Relaxed structures from a DFT study of an interstitial N2 molecule in amorphous In-Ga oxide (In:Ga = 2:1)

They can include metastable forms and reference structures, such as a clean host or a free molecule. Learned potentials proposed many of the starting structures, and made any amorphous part.

A periodic cell (Ga24In48N2O108), relaxed in r2SCAN:
182
Lattice="13.1454 0 0 0 13.1454 0 0 0 13.1454" pbc="T T T"
Ga 4.772 2.744 0.043
Ga 3.776 8.078 0.025
In 7.571 0.876 0.12
Ga 10.759 2.606 0.166
O 11.832 5.955 0.339
O 4.702 6.595 0.521
O 9.639 8.19 0.545
O 3.342 11.726 0.511
O 11.239 10.728 0.633
In 12.034 12.695 0.618
O 8.98 12.661 0.758
O 5.895 12.801 0.762
O 7.108 5.379 0.889
O 2.291 8.704 0.876
O 0.622 0.887 1.027
O 3.745 1.265 0.964
O 9.062 2.191 0.989
O 6.343 2.395 1.012
O 1.471 5.664 0.98
O 7.177 9.803 0.951
In 9.162 10.596 1.006
In 7.725 7.479 1.13
O 3.834 3.947 1.275
In 13.001 4.456 1.454
In 5.42 10.999 1.629
Ga 12.539 9.783 1.718
O 0.967 10.94 1.792
In 10.8 6.834 1.895
In 2.306 12.992 1.89
O 11.47 3.01 1.952
In 7.923 3.744 2.018
O 12.756 7.927 2.072
In 5.307 5.648 2.325
O 4.422 9.371 2.398
In 5.324 1.1 2.488
O 11.429 0.01 2.594
In 9.235 0.612 2.606
O 9.288 5.405 2.593
Ga 2.92 3.675 2.833
In 2.393 9.609 2.838
In 12.873 1.622 2.893
O 6.688 7.256 2.866
O 1.12 3.339 2.978
O 9.284 11.288 3.003
O 4.056 12.513 3.13
O 12.139 5.508 3.209
O 6.256 4.055 3.267
O 9.877 8.022 3.332
O 7.115 0.703 3.443
O 11.855 10.158 3.449
O 8.995 2.677 3.622
O 3.685 5.146 3.682
Ga 0.237 6.896 3.682
O 6.227 11.028 3.703
O 1.392 0.458 3.762
O 3.949 2.335 3.779
In 10.54 4.065 3.846
O 1.83 7.925 3.89
Ga 10.932 11.743 3.966
In 5.676 8.796 4.072
In 8.447 6.807 4.344
O 12.003 2.531 4.601
Ga 10.855 8.924 4.629
O 1.556 10.663 4.562
Ga 4.688 11.617 4.641
O 9.633 0.134 4.688
In 8.104 10.872 4.652
O 1.25 5.681 4.788
O 4.714 7.193 4.926
O 7.609 8.763 4.945
In 5.17 3.851 5.013
Ga 2.952 6.546 5.011
Ga 0.817 12.264 4.963
In 7.982 1.589 5.149
O 12.389 7.796 5.086
O 4.256 9.962 5.239
In 0.377 3.879 5.253
O 12.177 12.449 5.294
In 3.04 1.285 5.37
O 9.687 5.285 5.408
O 10.174 10.551 5.398
O 7.057 5.769 5.506
In 0.976 9.041 5.75
In 11.106 1.055 5.972
O 4.263 12.742 6.041
O 6.807 3.071 6.113
O 9.868 7.991 6.095
O 1.802 2.801 6.317
O 4.057 5.247 6.35
O 1.657 13.072 6.439
Ga 5.637 6.44 6.457
In 11.202 6.471 6.473
O 2.495 7.802 6.476
O 4.42 2.373 6.612
O 9.534 2.406 6.64
O 12.038 4.591 6.562
O 7.397 10.804 6.599
In 8.165 4.496 6.86
O 7.302 0.6 6.957
In 8.22 8.915 7.116
O 12.625 9.87 7.083
In 3.97 9.149 7.154
O 5.887 8.133 7.253
In 10.91 11.076 7.316
Ga 3.083 12.07 7.446
O 12.314 1.852 7.468
N 0.961 5.61 7.474
N 0.562 6.63 7.483
O 2.123 10.431 7.508
Ga 6.011 2.067 7.712
In 3.224 3.919 7.7
O 10.262 13.025 7.685
In 6.396 12.045 7.84
Ga 8.889 1.219 8.017
In 1.012 1.35 8.009
O 6.402 5.434 7.974
In 11.256 3.502 8.198
O 4.561 11.089 8.203
O 9.504 4.735 8.497
Ga 0.635 10.028 8.54
O 9.498 10.108 8.485
O 11.241 6.908 8.583
O 7.6 2.501 8.683
O 8.205 7.562 8.764
O 2.562 0.065 8.858
O 5.423 0.659 8.969
O 4.829 3.259 9.027
O 2.096 2.756 9.099
Ga 9.542 6.435 9.244
O 3.913 8.527 9.214
O 2.459 5.32 9.336
In 6.14 7.701 9.292
O 10.091 1.995 9.416
O 0.72 8.438 9.464
Ga 5.823 4.693 9.563
O 12.926 11.263 9.559
O 7.667 12.229 9.553
O 12.526 4.071 9.81
In 2.47 7.282 9.919
Ga 12.275 7.59 9.957
O 6.368 9.653 9.983
Ga 8.986 10.986 10.017
In 3.723 1.656 10.068
Ga 1.204 4.172 10.076
O 0.104 1.038 10.235
In 4.356 10.382 10.291
In 11.223 0.572 10.376
O 5.181 6.272 10.393
Ga 6.423 0.207 10.515
In 8.566 3.048 10.525
In 1.345 12.424 10.482
O 7.255 4.585 10.712
O 10.47 11.86 10.747
O 11.108 8.723 10.858
O 2.384 10.648 10.888
O 9.898 6.398 11.047
O 13.123 6.42 11.116
O 7.785 1.201 11.281
O 5.266 12.065 11.304
In 11.949 10.492 11.472
O 2.542 0.645 11.632
In 11.563 4.991 11.577
O 8.801 9.924 11.606
O 5.06 1.461 11.733
O 1.888 3.617 11.698
Ga 9.533 8.09 11.782
O 9.999 3.632 11.941
O 4.73 4.173 12.008
O 2.603 7.088 11.974
In 6.75 9.549 12.009
O 7.462 7.541 12.148
In 0.772 1.871 12.207
In 6.237 5.695 12.184
O 4.689 9.412 12.341
O 0.19 11.93 12.261
O 11.343 1.016 12.482
Ga 4.259 13.082 12.652
O 12.558 3.39 12.778
In 2.997 5.102 12.778
O 13.135 9.246 12.817
In 1.768 10.47 12.902
In 0.539 7.267 13.125

A periodic cell (Ga24In48N2O108), relaxed in HSE06:
182
Lattice="13.1454 0 0 0 13.1454 0 0 0 13.1454" pbc="T T T"
In 7.542 0.891 0.146
Ga 4.756 2.745 0.057
Ga 10.746 2.606 0.177
O 11.818 5.939 0.337
O 4.679 6.586 0.53
O 9.634 8.154 0.541
O 3.317 11.743 0.521
O 11.217 10.741 0.634
In 12.059 12.692 0.632
O 8.921 12.684 0.819
O 5.877 12.796 0.774
O 7.085 5.368 0.894
O 2.307 8.714 0.857
O 7.194 9.829 0.934
O 0.628 0.892 1.025
O 3.742 1.26 0.982
O 9.036 2.221 0.996
O 6.319 2.393 1.036
O 1.441 5.671 0.95
In 9.152 10.634 1.038
In 7.74 7.438 1.125
O 3.793 3.931 1.269
In 12.993 4.455 1.448
In 5.45 10.996 1.647
Ga 12.524 9.778 1.706
O 0.953 10.919 1.792
In 10.798 6.826 1.891
In 2.315 13.009 1.896
O 11.467 3.013 1.955
In 7.896 3.754 2.038
O 12.737 7.924 2.066
In 5.295 5.681 2.341
In 5.315 1.088 2.498
O 4.411 9.429 2.45
O 11.428 0.022 2.583
In 9.238 0.657 2.612
O 9.275 5.416 2.583
Ga 2.913 3.676 2.839
O 6.687 7.282 2.847
In 2.375 9.603 2.816
In 12.874 1.63 2.892
O 1.112 3.341 2.965
O 9.281 11.27 3.029
O 12.13 5.511 3.195
O 4.056 12.535 3.155
O 6.238 4.096 3.278
O 9.885 8.01 3.334
O 7.113 0.748 3.445
O 11.843 10.163 3.437
O 8.988 2.703 3.628
O 1.384 0.456 3.745
O 3.669 5.157 3.663
Ga 0.224 6.898 3.678
O 6.236 11.042 3.717
O 3.943 2.343 3.795
In 10.54 4.073 3.826
O 1.818 7.926 3.867
Ga 10.928 11.754 3.958
In 5.669 8.795 4.091
In 8.454 6.816 4.335
O 12.013 2.547 4.598
Ga 10.861 8.928 4.615
O 1.562 10.663 4.559
Ga 4.684 11.613 4.645
O 9.65 0.167 4.663
In 8.102 10.841 4.659
O 1.243 5.68 4.771
O 4.719 7.171 4.898
In 5.172 3.832 5.015
Ga 2.945 6.559 4.976
O 7.601 8.755 4.954
Ga 0.825 12.269 4.955
O 12.392 7.804 5.086
In 7.992 1.588 5.154
In 0.379 3.884 5.264
O 4.304 9.967 5.285
O 12.184 12.465 5.267
In 3.055 1.286 5.382
O 9.704 5.289 5.386
O 10.181 10.552 5.395
O 7.086 5.795 5.505
In 0.972 9.052 5.736
In 11.121 1.062 5.963
O 4.251 12.737 6.043
O 6.824 3.07 6.111
O 9.877 7.991 6.084
O 1.814 2.808 6.316
O 4.08 5.222 6.337
Ga 5.64 6.424 6.443
O 2.497 7.823 6.436
O 1.664 13.086 6.428
In 11.195 6.465 6.465
O 4.438 2.368 6.614
O 9.543 2.397 6.633
O 12.051 4.601 6.575
O 7.426 10.79 6.614
In 8.178 4.507 6.829
O 7.3 0.591 6.957
In 8.254 8.911 7.116
O 12.645 9.91 7.076
In 3.957 9.148 7.174
O 5.841 8.1 7.26
In 10.907 11.079 7.299
N 0.984 5.646 7.434
O 12.326 1.853 7.47
N 0.562 6.648 7.464
O 2.136 10.439 7.521
Ga 3.093 12.072 7.457
O 10.256 13.019 7.63
Ga 6.029 2.054 7.715
In 3.252 3.913 7.703
In 6.413 12.03 7.842
O 6.429 5.4 7.948
Ga 8.909 1.215 8.002
In 1.026 1.36 7.992
In 11.266 3.501 8.201
O 4.574 11.097 8.22
O 9.524 4.751 8.445
Ga 0.644 10.03 8.541
O 9.521 10.11 8.479
O 11.236 6.93 8.566
O 7.616 2.463 8.697
O 8.196 7.556 8.738
O 2.542 0.069 8.856
O 5.431 0.657 8.979
O 4.84 3.256 9.028
O 2.112 2.749 9.094
Ga 9.544 6.438 9.223
O 3.89 8.529 9.228
O 2.442 5.324 9.312
In 6.135 7.706 9.281
O 10.101 1.973 9.421
O 0.718 8.427 9.447
Ga 5.868 4.678 9.542
O 12.961 11.248 9.589
O 7.658 12.193 9.562
O 12.53 4.083 9.803
In 2.456 7.274 9.912
Ga 12.267 7.593 9.949
O 6.346 9.627 10.008
Ga 9.002 10.974 10.015
In 3.739 1.646 10.067
Ga 1.211 4.163 10.061
O 0.092 1.04 10.29
In 4.357 10.378 10.309
In 11.219 0.592 10.447
O 5.232 6.252 10.371
Ga 6.423 0.177 10.517
In 8.561 2.997 10.542
In 1.347 12.434 10.498
O 7.255 4.529 10.734
O 10.484 11.859 10.732
O 11.127 8.732 10.867
O 2.399 10.673 10.916
O 9.908 6.409 11.021
O 13.093 6.431 11.124
O 7.765 1.171 11.308
O 5.244 12.076 11.306
In 11.959 10.499 11.469
O 2.543 0.661 11.625
In 11.565 4.98 11.577
O 8.797 9.889 11.576
O 1.872 3.638 11.694
O 5.04 1.468 11.752
Ga 9.559 8.089 11.785
O 10.014 3.609 11.918
O 4.716 4.181 12.032
O 2.601 7.074 11.956
In 6.761 9.503 12.016
In 0.801 1.887 12.218
In 6.231 5.668 12.183
O 7.447 7.51 12.171
O 4.705 9.398 12.348
O 0.185 11.925 12.273
O 11.279 0.989 12.533
Ga 4.253 13.082 12.662
O 12.552 3.369 12.784
In 2.986 5.101 12.789
O 13.129 9.249 12.833
In 1.763 10.476 12.911
In 0.514 7.266 13.113
Ga 3.768 8.063 13.137
